Relaxed structures from a DFT study of the gas-phase oxidative addition Pt(acac)2 + H2 → PtH2(acac)2; acac: acetylacetonate

They can include metastable forms and fragments. Learned potentials proposed many of the starting structures.

A free molecule (10 C, 16 H, 4 O and 1 Pt atoms, singlet), relaxed in ωB97X-D3(BJ):
31
pbc="F F F"
Pt 1.083 1.055 0.253
C 3.104 -2.303 1.889
H 4.102 -1.849 1.971
H 3.201 -3.353 1.584
H 2.636 -2.252 2.884
C 2.274 -1.499 0.919
O 2.178 -0.265 1.261
C 1.722 -2.132 -0.197
H 1.934 -3.196 -0.296
C 0.928 -1.55 -1.218
C 0.453 -2.426 -2.355
H -0.644 -2.361 -2.419
H 0.86 -2.031 -3.299
H 0.754 -3.475 -2.238
O 0.569 -0.344 -1.282
C -1.807 3.562 -1.592
H -1.35 4.53 -1.334
H -2.899 3.641 -1.521
H -1.521 3.331 -2.629
C -1.248 2.495 -0.683
O 0.032 2.418 -0.746
C -2.123 1.736 0.098
H -3.181 1.974 -0.003
C -1.793 0.704 1.013
C -2.908 0.039 1.787
H -3.905 0.351 1.45
H -2.793 0.29 2.854
H -2.807 -1.053 1.695
O -0.634 0.278 1.265
H 2.344 1.59 -0.438
H 1.439 2.096 1.322
